Relaxed crystal structures

In8SbAs7 (F-43m), relaxed in r2SCAN+rVV10:
{"group": "F-43m", "cell": {"a": 12.278}, "sites": [["In", "16e", 0.1295, 0.1295, 0.1295], ["In", "16e", 0.6247, 0.6247, 0.6247], ["Sb", "4a", 0, 0, 0], ["As", "4b", 0.5, 0.5, 0.5], ["As", "24g", 0.5005, 0.25, 0.25]]}

In2O3 (Ia-3), no spin, relaxed in r2SCAN+rVV10:
{"group": "Ia-3", "cell": {"a": 10.13}, "sites": [["In", "8b", 0.25, 0.25, 0.25], ["In", "24d", 0.4661, 0, 0.25], ["O", "48e", 0.3904, 0.1547, 0.3819]]}

AlAs (F-43m), no spin, relaxed in r2SCAN+rVV10:
{"group": "F-43m", "cell": {"a": 5.665}, "sites": [["Al", "4a", 0, 0, 0], ["As", "4c", 0.25, 0.25, 0.25]]}
